Relaxed structures from a DFT study of Si at the coincidence interface of Rh(111) with Ti-terminated TiN(111)

They can include metastable forms and reference structures, such as a clean host or a free molecule. Learned potentials proposed many of the starting structures, and made any amorphous part.

A periodic cell (N39Rh95SiTi52), relaxed in r2SCAN with the first 42 atoms held:
187
Lattice="10.7495 0 0 -5.3747 9.3093 0 5.3747 -3.1031 22.6404" pbc="T T T"
N -0.007 6.211 18.443
N 8.236 -2.382 18.465
N 11.131 -1.672 18.489
N 14.062 -0.972 18.465
N 6.213 -0.243 18.474
N 9.096 0.505 18.489
N 11.999 1.18 18.489
N 4.157 1.887 18.52
N 7.029 2.67 18.52
N 9.928 3.368 18.465
N 2.043 4.051 18.474
N 4.915 4.766 18.52
N 7.847 5.515 18.474
Ti 10.742 0.004 19.644
Ti 12.8 -2.107 19.669
Ti 4.987 -1.451 19.657
Ti 7.885 -0.723 19.669
Ti 2.906 0.68 19.663
Ti 5.868 1.402 19.665
Ti 8.7 2.19 19.663
Ti 11.541 2.843 19.669
Ti 3.639 3.527 19.665
Ti 6.594 4.395 19.665
Ti 9.505 5.058 19.657
Ti 1.61 5.716 19.657
Ti 4.495 6.453 19.663
Rh 3.951 -0.752 21.787
Rh 6.628 -0.761 21.791
Rh 9.431 -0.79 21.755
Rh 12.085 -0.733 21.755
Rh 8.003 1.464 21.804
Rh 10.709 1.537 21.755
Rh 2.626 1.647 21.804
Rh 9.418 3.81 21.787
Rh 1.387 3.95 21.791
Rh 8.087 6.134 21.791
Rh -0.007 6.211 21.763
Rh 5.473 6.212 21.804
Rh 2.733 6.264 21.787
Rh 5.28 1.582 21.918
Rh 6.732 3.795 21.918
Rh 4.089 3.946 21.918
Rh -0.027 1.54 1.421
Rh 8.066 1.533 1.409
Rh 2.665 1.558 1.414
Rh 5.39 1.551 1.405
Rh 1.301 3.858 1.438
Rh 4.016 3.864 1.404
Rh 6.703 3.897 1.41
Rh 2.708 6.176 1.446
Rh 5.383 6.225 1.411
Rh -2.69 6.257 1.442
Rh 1.381 8.513 1.439
Rh 4.049 8.52 1.423
Rh -4.033 8.563 1.422
Rh -1.329 8.573 1.445
Rh -1.384 3.875 1.45
Rh -0.001 6.21 1.482
Rh 1.339 0.785 3.612
Rh 4.031 0.794 3.615
Rh 6.717 0.776 3.613
Rh 9.4 0.771 3.616
Rh -0.026 3.099 3.609
Rh 2.683 3.099 3.613
Rh 5.377 3.109 3.594
Rh 8.043 3.102 3.614
Rh -1.358 5.436 3.628
Rh 1.344 5.417 3.63
Rh 4.038 5.418 3.618
Rh 6.714 5.438 3.613
Rh 2.699 7.746 3.623
Rh -2.688 7.772 3.612
Rh 0.005 7.768 3.63
Rh 5.381 7.761 3.617
Rh 2.689 0.017 5.817
Rh 5.394 0.006 5.8
Rh 8.075 0.008 5.81
Rh 10.744 -0.001 5.811
Rh 1.344 2.305 5.813
Rh 4.02 2.308 5.822
Rh 6.715 2.339 5.8
Rh 9.4 2.335 5.801
Rh -0.012 4.641 5.793
Rh 2.682 4.634 5.801
Rh 5.364 4.648 5.804
Rh 8.043 4.67 5.807
Rh -1.353 6.997 5.795
Rh 1.351 6.975 5.799
Rh 4.034 6.974 5.815
Rh 6.71 6.996 5.806
Rh 0.002 6.203 7.943
Rh 6.757 -0.774 7.977
Rh 9.421 -0.798 8.013
Rh 4.064 -0.729 7.983
Rh 12.125 -0.711 8.018
Si 2.705 1.529 7.972
Rh 5.396 1.555 7.997
Rh 8.054 1.569 8.01
Rh 10.726 1.554 8.009
Rh 1.336 3.812 7.975
Rh 4.009 3.814 7.992
Rh 6.688 3.889 7.994
Rh 9.368 3.9 7.978
Rh 2.688 6.146 7.988
Rh 5.362 6.184 8.012
Rh 8.038 6.253 7.974
Rh -1.357 5.513 10.133
Rh 2.65 3.005 10.235
Rh 1.29 5.351 10.152
Rh 0.097 7.721 10.15
Rh 2.747 7.66 10.246
Rh 6.797 0.749 10.277
Rh 9.405 0.727 10.302
Rh 1.31 0.785 10.291
Rh 4.123 0.76 10.266
Rh -0.098 3.094 10.256
Rh 5.374 3.094 10.301
Rh 8.033 3.171 10.256
Rh 3.984 5.35 10.274
Rh 6.705 5.499 10.261
Rh -2.631 7.849 10.265
Rh 5.406 7.769 10.3
Ti 4.865 -1.389 12.392
Ti 7.827 -0.67 12.393
Ti 10.745 0.01 12.406
Ti 2.846 0.741 12.385
Ti 5.747 1.459 12.402
Ti 8.68 2.117 12.386
Ti 0.862 2.87 12.399
Ti 3.745 3.608 12.396
Ti 6.6 4.261 12.397
Ti 9.511 4.928 12.39
Ti 1.713 5.801 12.395
Ti 4.564 6.479 12.386
Ti 7.406 7.132 12.395
N 0.44 4.556 13.538
N -1.673 6.652 13.536
N 1.2 7.437 13.541
N 9.486 -1.167 13.564
N 12.388 -0.493 13.567
N 4.519 0.255 13.582
N 7.421 0.982 13.592
N 10.352 1.685 13.565
N 2.496 2.397 13.592
N 5.361 3.11 13.611
N 8.259 3.805 13.579
N 3.313 5.272 13.581
N 6.178 5.952 13.589
Ti -0.012 6.213 14.743
Ti 11.142 -1.67 14.789
Ti 3.288 -0.957 14.773
Ti 6.187 -0.224 14.774
Ti 9.088 0.497 14.787
Ti 11.993 1.193 14.787
Ti 4.129 1.912 14.782
Ti 7.021 2.641 14.783
Ti 9.925 3.346 14.773
Ti 2.067 4.069 14.769
Ti 4.942 4.778 14.784
Ti 7.841 5.485 14.77
Ti 2.882 6.944 14.774
N 12.801 -2.152 16.023
N 4.95 -1.428 16.013
N 7.843 -0.699 16.023
N 10.742 0.007 16.027
N 2.89 0.712 16.033
N 5.782 1.442 16.043
N 8.68 2.164 16.032
N 11.579 2.87 16.023
N 3.713 3.584 16.044
N 6.602 4.303 16.043
N 9.503 5.018 16.012
N 1.644 5.739 16.012
N 4.528 6.452 16.032
Ti 6.601 -1.898 17.273
Ti 9.49 -1.18 17.266
Ti 12.394 -0.486 17.266
Ti 4.546 0.237 17.286
Ti 7.445 0.971 17.284
Ti 10.339 1.683 17.267
Ti 2.476 2.378 17.283
Ti 5.368 3.108 17.314
Ti 8.264 3.835 17.285
Ti 0.415 4.543 17.273
Ti 3.29 5.254 17.286
Ti 6.181 5.976 17.282
Ti 9.085 6.68 17.271

A periodic cell (N39Rh95SiTi52), relaxed in r2SCAN with the first 42 atoms held:
187
Lattice="10.7495 0 0 -5.3747 9.3093 0 5.3747 -3.1031 22.6404" pbc="T T T"
N -0.007 6.211 18.443
N 8.236 -2.382 18.465
N 11.131 -1.672 18.489
N 14.062 -0.972 18.465
N 6.213 -0.243 18.474
N 9.096 0.505 18.489
N 11.999 1.18 18.489
N 4.157 1.887 18.52
N 7.029 2.67 18.52
N 9.928 3.368 18.465
N 2.043 4.051 18.474
N 4.915 4.766 18.52
N 7.847 5.515 18.474
Ti 10.742 0.004 19.644
Ti 12.8 -2.107 19.669
Ti 4.987 -1.451 19.657
Ti 7.885 -0.723 19.669
Ti 2.906 0.68 19.663
Ti 5.868 1.402 19.665
Ti 8.7 2.19 19.663
Ti 11.541 2.843 19.669
Ti 3.639 3.527 19.665
Ti 6.594 4.395 19.665
Ti 9.505 5.058 19.657
Ti 1.61 5.716 19.657
Ti 4.495 6.453 19.663
Rh 3.951 -0.752 21.787
Rh 6.628 -0.761 21.791
Rh 9.431 -0.79 21.755
Rh 12.085 -0.733 21.755
Rh 8.003 1.464 21.804
Rh 10.709 1.537 21.755
Rh 2.626 1.647 21.804
Rh 9.418 3.81 21.787
Rh 1.387 3.95 21.791
Rh 8.087 6.134 21.791
Rh -0.007 6.211 21.763
Rh 5.473 6.212 21.804
Rh 2.733 6.264 21.787
Rh 5.28 1.582 21.918
Rh 6.732 3.795 21.918
Rh 4.089 3.946 21.918
Rh -0.012 1.559 1.421
Rh 2.682 1.576 1.406
Rh 5.406 1.571 1.404
Rh 8.08 1.55 1.409
Rh -1.375 3.892 1.447
Rh 1.315 3.876 1.438
Rh 4.032 3.883 1.405
Rh 6.721 3.915 1.405
Rh 2.723 6.194 1.444
Rh 5.401 6.241 1.408
Rh -2.676 6.269 1.437
Rh 1.396 8.531 1.437
Rh 4.066 8.539 1.422
Rh -4.014 8.581 1.427
Rh -1.313 8.592 1.442
Rh 0.011 6.226 1.48
Rh 1.367 0.811 3.606
Rh 4.061 0.821 3.612
Rh 6.743 0.804 3.611
Rh 9.424 0.801 3.613
Rh 0.004 3.128 3.616
Rh 2.71 3.132 3.607
Rh 5.397 3.132 3.606
Rh 8.068 3.128 3.616
Rh 1.369 5.45 3.623
Rh 4.065 5.448 3.609
Rh -1.333 5.461 3.624
Rh 6.74 5.462 3.612
Rh -2.661 7.805 3.617
Rh 0.032 7.796 3.623
Rh 2.722 7.777 3.614
Rh 5.409 7.789 3.61
Rh 2.724 0.039 5.81
Rh 5.423 0.042 5.805
Rh 8.115 0.044 5.8
Rh 10.791 0.043 5.809
Rh 1.374 2.34 5.779
Rh 4.062 2.357 5.806
Rh 6.752 2.372 5.805
Rh 9.438 2.372 5.808
Rh 0.026 4.69 5.788
Rh 2.719 4.677 5.792
Rh 5.397 4.692 5.808
Rh 8.079 4.706 5.803
Rh -1.327 7.037 5.775
Rh 1.391 7.021 5.784
Rh 4.084 7.028 5.774
Rh 6.744 7.031 5.809
Rh 0.034 6.267 7.932
Rh 4.12 -0.714 7.996
Rh 6.805 -0.71 7.973
Rh 9.469 -0.738 7.999
Rh 12.15 -0.715 8.019
Rh 2.74 1.591 8.009
Rh 5.434 1.605 8.002
Rh 8.101 1.622 8.008
Rh 10.772 1.607 8.013
Rh 1.36 3.888 7.969
Rh 4.072 3.894 7.999
Rh 6.738 3.938 8.001
Rh 9.403 3.951 7.983
Rh 2.754 6.23 7.957
Rh 5.408 6.236 8.01
Rh 8.091 6.284 7.986
Si 1.387 5.434 9.782
Rh -1.259 5.578 10.183
Rh 0.219 7.746 10.187
Rh 2.826 7.746 10.225
Rh 4.154 0.816 10.279
Rh 6.848 0.825 10.271
Rh 9.468 0.806 10.302
Rh 1.363 0.853 10.303
Rh 2.657 3.139 10.273
Rh -0.021 3.227 10.265
Rh 5.413 3.152 10.305
Rh 8.093 3.248 10.273
Rh 3.989 5.415 10.259
Rh 6.759 5.548 10.28
Rh 5.471 7.821 10.303
Rh -2.575 7.894 10.272
Ti 1.672 5.758 12.338
Ti 4.852 -1.422 12.403
Ti 7.791 -0.684 12.393
Ti 10.73 -0.011 12.415
Ti 2.845 0.715 12.394
Ti 5.735 1.449 12.406
Ti 8.66 2.103 12.388
Ti 0.847 2.823 12.417
Ti 3.744 3.598 12.41
Ti 6.595 4.259 12.408
Ti 9.47 4.905 12.416
Ti 4.547 6.476 12.387
Ti 7.399 7.126 12.398
N 0.419 4.53 13.525
N 1.192 7.402 13.532
N 9.462 -1.18 13.562
N 12.379 -0.503 13.572
N 4.514 0.234 13.587
N 7.407 0.967 13.597
N 10.332 1.665 13.577
N 2.491 2.38 13.594
N 5.356 3.099 13.62
N 8.238 3.786 13.604
N 3.286 5.262 13.558
N 6.163 5.946 13.591
N 9.061 6.634 13.553
Ti -0.019 6.192 14.743
Ti 11.131 -1.681 14.791
Ti 3.28 -0.97 14.781
Ti 6.178 -0.245 14.769
Ti 9.076 0.485 14.789
Ti 11.984 1.178 14.796
Ti 4.122 1.898 14.788
Ti 7.01 2.626 14.79
Ti 9.914 3.332 14.778
Ti 2.053 4.057 14.766
Ti 4.927 4.773 14.784
Ti 7.825 5.477 14.783
Ti 2.862 6.924 14.757
N 12.793 -2.158 16.028
N 4.945 -1.441 16.015
N 7.836 -0.712 16.023
N 10.733 -0.002 16.031
N 2.885 0.704 16.037
N 5.776 1.428 16.045
N 8.673 2.154 16.037
N 11.574 2.862 16.024
N 3.705 3.577 16.043
N 6.59 4.296 16.046
N 9.496 5.01 16.017
N 1.637 5.729 16.004
N 4.517 6.446 16.03
Ti 6.598 -1.902 17.27
Ti 9.487 -1.185 17.266
Ti 12.391 -0.49 17.268
Ti 4.545 0.233 17.287
Ti 7.441 0.966 17.287
Ti 10.337 1.678 17.267
Ti 2.473 2.376 17.284
Ti 5.364 3.106 17.316
Ti 8.261 3.831 17.287
Ti 0.412 4.538 17.273
Ti 3.286 5.252 17.283
Ti 6.177 5.974 17.286
Ti 9.083 6.676 17.275

A periodic cell (N39Rh95SiTi52), relaxed in r2SCAN with the first 42 atoms held:
187
Lattice="10.7495 0 0 -5.3747 9.3093 0 5.3747 -3.1031 22.6404" pbc="T T T"
N -0.007 6.211 18.443
N 8.236 -2.382 18.465
N 11.131 -1.672 18.489
N 14.062 -0.972 18.465
N 6.213 -0.243 18.474
N 9.096 0.505 18.489
N 11.999 1.18 18.489
N 4.157 1.887 18.52
N 7.029 2.67 18.52
N 9.928 3.368 18.465
N 2.043 4.051 18.474
N 4.915 4.766 18.52
N 7.847 5.515 18.474
Ti 10.742 0.004 19.644
Ti 12.8 -2.107 19.669
Ti 4.987 -1.451 19.657
Ti 7.885 -0.723 19.669
Ti 2.906 0.68 19.663
Ti 5.868 1.402 19.665
Ti 8.7 2.19 19.663
Ti 11.541 2.843 19.669
Ti 3.639 3.527 19.665
Ti 6.594 4.395 19.665
Ti 9.505 5.058 19.657
Ti 1.61 5.716 19.657
Ti 4.495 6.453 19.663
Rh 3.951 -0.752 21.787
Rh 6.628 -0.761 21.791
Rh 9.431 -0.79 21.755
Rh 12.085 -0.733 21.755
Rh 8.003 1.464 21.804
Rh 10.709 1.537 21.755
Rh 2.626 1.647 21.804
Rh 9.418 3.81 21.787
Rh 1.387 3.95 21.791
Rh 8.087 6.134 21.791
Rh -0.007 6.211 21.763
Rh 5.473 6.212 21.804
Rh 2.733 6.264 21.787
Rh 5.28 1.582 21.918
Rh 6.732 3.795 21.918
Rh 4.089 3.946 21.918
Rh -0.037 1.549 1.42
Rh 8.056 1.542 1.406
Rh 2.655 1.565 1.411
Rh 5.381 1.56 1.406
Rh -1.398 3.882 1.449
Rh 1.291 3.865 1.438
Rh 4.008 3.872 1.406
Rh 6.696 3.905 1.405
Rh 2.699 6.182 1.446
Rh 5.375 6.23 1.411
Rh -2.7 6.26 1.438
Rh 1.372 8.52 1.438
Rh 4.04 8.528 1.423
Rh -4.043 8.569 1.423
Rh -1.342 8.58 1.444
Rh -0.011 6.216 1.48
Rh 1.323 0.794 3.611
Rh 4.018 0.801 3.613
Rh 6.704 0.787 3.607
Rh 9.384 0.782 3.612
Rh -0.035 3.108 3.617
Rh 2.668 3.112 3.612
Rh 5.353 3.115 3.607
Rh 8.029 3.116 3.609
Rh -1.373 5.446 3.626
Rh 1.33 5.431 3.628
Rh 4.022 5.432 3.617
Rh 6.696 5.448 3.612
Rh -2.705 7.788 3.616
Rh -0.008 7.777 3.621
Rh 2.684 7.758 3.62
Rh 5.363 7.771 3.615
Rh 2.669 0.017 5.801
Rh 5.372 0.022 5.793
Rh 8.057 0.022 5.8
Rh 10.727 0.018 5.812
Rh 1.306 2.333 5.791
Rh 4.011 2.329 5.807
Rh 9.375 2.349 5.806
Rh 6.706 2.351 5.79
Rh 2.662 4.645 5.805
Rh -0.033 4.659 5.799
Rh 5.343 4.665 5.808
Rh 8.023 4.678 5.802
Rh -1.37 6.995 5.777
Rh 1.332 6.99 5.793
Rh 4.009 6.992 5.808
Rh 6.685 7.009 5.807
Rh -0.032 6.217 7.943
Rh 4.051 -0.767 7.953
Rh 6.747 -0.763 7.96
Rh 9.391 -0.775 8.016
Rh 12.071 -0.746 8.014
Rh 2.666 1.551 8.015
Rh 5.374 1.565 8.013
Rh 8.025 1.593 8.008
Rh 10.694 1.577 8.004
Rh 1.301 3.854 7.984
Rh 4 3.866 7.999
Rh 6.67 3.91 7.996
Rh 9.333 3.93 7.995
Rh 2.657 6.168 7.989
Rh 5.334 6.205 8.014
Rh 8.005 6.257 7.973
Si 4.112 0.852 9.959
Rh 0.084 7.781 10.136
Rh 1.241 5.39 10.161
Rh -1.413 5.618 10.177
Rh 2.785 -1.234 10.294
Rh 6.746 0.764 10.271
Rh 9.37 0.766 10.313
Rh 1.213 0.851 10.288
Rh 2.632 3.014 10.289
Rh -0.149 3.14 10.258
Rh 5.329 3.102 10.303
Rh 7.991 3.215 10.277
Rh 3.942 5.367 10.274
Rh 6.655 5.533 10.279
Rh 2.727 7.686 10.252
Rh 5.402 7.808 10.306
Ti 4.885 -1.435 12.399
Ti 7.839 -0.679 12.401
Ti 10.744 -0.006 12.42
Ti 2.836 0.729 12.389
Ti 5.771 1.464 12.403
Ti 8.691 2.118 12.39
Ti 0.863 2.863 12.393
Ti 3.757 3.608 12.418
Ti 6.616 4.261 12.41
Ti 9.523 4.918 12.39
Ti 1.731 5.78 12.403
Ti 4.58 6.469 12.388
Ti 7.424 7.114 12.387
N 4.527 0.244 13.533
N 0.451 4.547 13.546
N -1.665 6.642 13.547
N 1.215 7.421 13.544
N 9.489 -1.177 13.572
N 12.396 -0.494 13.558
N 7.426 0.98 13.593
N 10.354 1.679 13.57
N 2.501 2.389 13.588
N 5.375 3.107 13.617
N 8.269 3.802 13.59
N 3.325 5.265 13.596
N 6.19 5.952 13.596
Ti 11.153 -1.669 14.788
Ti 3.297 -0.955 14.762
Ti 6.179 -0.227 14.757
Ti 9.093 0.494 14.795
Ti 11.998 1.19 14.788
Ti 4.138 1.9 14.778
Ti 7.028 2.638 14.791
Ti 9.93 3.342 14.779
Ti 2.075 4.053 14.775
Ti 4.954 4.777 14.791
Ti 7.851 5.486 14.774
Ti -0.003 6.204 14.751
Ti 2.889 6.938 14.779
N 12.807 -2.151 16.023
N 4.953 -1.432 16.011
N 7.842 -0.701 16.022
N 10.745 0.003 16.029
N 2.895 0.708 16.028
N 5.784 1.437 16.041
N 8.684 2.16 16.035
N 11.583 2.865 16.026
N 3.719 3.577 16.044
N 6.608 4.301 16.047
N 9.508 5.015 16.016
N 1.649 5.734 16.015
N 4.534 6.45 16.035
Ti 6.604 -1.898 17.274
Ti 9.494 -1.182 17.269
Ti 12.396 -0.488 17.266
Ti 4.55 0.234 17.284
Ti 7.445 0.968 17.282
Ti 10.342 1.681 17.267
Ti 2.479 2.376 17.283
Ti 5.368 3.106 17.315
Ti 8.266 3.834 17.286
Ti 0.416 4.542 17.274
Ti 3.291 5.253 17.288
Ti 6.182 5.975 17.286
Ti 9.087 6.679 17.272

A periodic cell (N39Rh96SiTi52), relaxed in r2SCAN with the first 42 atoms held:
188
Lattice="10.7495 0 0 -5.3747 9.3093 0 5.3747 -3.1031 22.6404" pbc="T T T"
N -0.007 6.211 18.443
N 8.236 -2.382 18.465
N 11.131 -1.672 18.489
N 14.062 -0.972 18.465
N 6.213 -0.243 18.474
N 9.096 0.505 18.489
N 11.999 1.18 18.489
N 4.157 1.887 18.52
N 7.029 2.67 18.52
N 9.928 3.368 18.465
N 2.043 4.051 18.474
N 4.915 4.766 18.52
N 7.847 5.515 18.474
Ti 10.742 0.004 19.644
Ti 12.8 -2.107 19.669
Ti 4.987 -1.451 19.657
Ti 7.885 -0.723 19.669
Ti 2.906 0.68 19.663
Ti 5.868 1.402 19.665
Ti 8.7 2.19 19.663
Ti 11.541 2.843 19.669
Ti 3.639 3.527 19.665
Ti 6.594 4.395 19.665
Ti 9.505 5.058 19.657
Ti 1.61 5.716 19.657
Ti 4.495 6.453 19.663
Rh 3.951 -0.752 21.787
Rh 6.628 -0.761 21.791
Rh 9.431 -0.79 21.755
Rh 12.085 -0.733 21.755
Rh 8.003 1.464 21.804
Rh 10.709 1.537 21.755
Rh 2.626 1.647 21.804
Rh 9.418 3.81 21.787
Rh 1.387 3.95 21.791
Rh 8.087 6.134 21.791
Rh -0.007 6.211 21.763
Rh 5.473 6.212 21.804
Rh 2.733 6.264 21.787
Rh 5.28 1.582 21.918
Rh 6.732 3.795 21.918
Rh 4.089 3.946 21.918
Rh -0.038 1.537 1.402
Rh 5.378 1.549 1.39
Rh 8.053 1.528 1.389
Rh 2.648 1.555 1.395
Rh -1.399 3.873 1.423
Rh 1.29 3.856 1.412
Rh 4.006 3.86 1.388
Rh 6.694 3.895 1.391
Rh 2.699 6.163 1.42
Rh 5.374 6.22 1.395
Rh -2.702 6.253 1.425
Rh 1.369 8.504 1.42
Rh 4.039 8.511 1.406
Rh -4.045 8.558 1.41
Rh -1.345 8.569 1.431
Rh -0.014 6.201 1.459
Rh 1.316 0.776 3.594
Rh 4.006 0.783 3.582
Rh 6.697 0.762 3.57
Rh 9.387 0.757 3.574
Rh -0.03 3.093 3.577
Rh 2.654 3.099 3.576
Rh 5.349 3.102 3.57
Rh 8.029 3.097 3.574
Rh -1.375 5.431 3.594
Rh 1.324 5.412 3.6
Rh 4.018 5.419 3.584
Rh 6.695 5.434 3.587
Rh 2.683 7.725 3.583
Rh -2.71 7.771 3.603
Rh -0.018 7.751 3.591
Rh 5.363 7.753 3.599
Rh 5.367 -0.031 5.733
Rh 8.034 -0.05 5.713
Rh 3.985 2.342 5.726
Rh 6.699 2.319 5.741
Rh 9.398 2.346 5.716
Rh 2.657 -0.003 5.78
Rh 10.721 -0.011 5.79
Rh 1.313 2.31 5.775
Rh -0.027 4.639 5.759
Rh 2.653 4.635 5.774
Rh 5.323 4.645 5.757
Rh 8.037 4.656 5.752
Rh -1.376 6.978 5.76
Rh 1.326 6.954 5.762
Rh 4.004 6.962 5.784
Rh 6.678 6.984 5.784
Rh 8.256 1.408 7.78
Rh 5.184 1.459 7.807
Rh 4.01 -0.801 7.947
Rh 6.676 4.035 7.88
Rh -0.036 6.177 7.907
Rh 9.394 -0.856 8.018
Rh 6.721 -0.8 7.954
Rh 12.067 -0.774 7.999
Rh 2.638 1.546 7.997
Rh 10.761 1.55 8.007
Rh 1.3 3.837 7.964
Rh 3.981 3.854 7.972
Rh 9.354 3.888 7.95
Rh 2.648 6.152 7.974
Rh 5.31 6.198 8.004
Rh 8.015 6.242 7.963
Si 6.762 2.193 9.128
Rh 1.23 5.36 10.145
Rh -1.403 5.52 10.133
Rh -0.001 7.679 10.076
Rh 4.051 0.755 10.24
Rh 1.267 0.803 10.311
Rh 9.343 0.754 10.312
Rh -0.129 3.093 10.258
Rh 2.609 3.051 10.295
Rh 3.923 5.37 10.26
Rh 6.634 5.548 10.292
Rh 2.694 7.631 10.293
Rh -2.686 7.849 10.254
Rh 5.348 7.804 10.309
Rh 6.692 0.489 10.525
Rh 5.25 3.179 10.463
Rh 8.067 3.327 10.495
Ti 4.893 -1.373 12.385
Ti 10.759 0.002 12.425
Ti 2.858 0.743 12.392
Ti 0.868 2.873 12.405
Ti 9.529 4.949 12.432
Ti 1.732 5.793 12.402
Ti 4.582 6.471 12.397
Ti 7.42 7.13 12.404
Ti 7.882 -0.687 12.484
Ti 5.741 1.478 12.501
Ti 8.711 2.098 12.463
Ti 3.727 3.613 12.485
Ti 6.608 4.28 12.477
N -1.655 6.669 13.547
N 9.516 -1.179 13.603
N 12.401 -0.491 13.577
N 4.527 0.255 13.604
N 7.431 0.984 13.646
N 10.371 1.68 13.596
N 2.495 2.392 13.619
N 8.277 3.814 13.632
N 0.451 4.557 13.559
N 3.321 5.279 13.615
N 6.191 5.965 13.624
N 1.217 7.435 13.557
N 5.369 3.126 13.675
Ti 11.152 -1.671 14.802
Ti 3.299 -0.957 14.778
Ti 6.195 -0.226 14.803
Ti 9.104 0.495 14.829
Ti 12 1.195 14.801
Ti 4.13 1.913 14.821
Ti 7.035 2.647 14.831
Ti 9.938 3.352 14.797
Ti 2.065 4.07 14.793
Ti 4.95 4.785 14.819
Ti 7.859 5.498 14.795
Ti 0.003 6.221 14.752
Ti 2.895 6.932 14.8
N 12.811 -2.147 16.037
N 4.953 -1.43 16.025
N 7.85 -0.702 16.044
N 10.754 0.005 16.045
N 2.894 0.709 16.046
N 11.586 2.869 16.039
N 9.512 5.022 16.027
N 1.647 5.74 16.027
N 5.786 1.442 16.067
N 8.691 2.165 16.055
N 3.714 3.586 16.065
N 6.61 4.311 16.066
N 4.536 6.457 16.053
Ti 6.604 -1.898 17.28
Ti 9.494 -1.18 17.277
Ti 12.399 -0.485 17.273
Ti 4.549 0.236 17.295
Ti 7.447 0.97 17.299
Ti 10.345 1.684 17.277
Ti 2.478 2.379 17.295
Ti 5.369 3.108 17.331
Ti 8.267 3.837 17.299
Ti 0.417 4.546 17.28
Ti 3.291 5.255 17.297
Ti 6.184 5.978 17.293
Ti 9.09 6.682 17.28
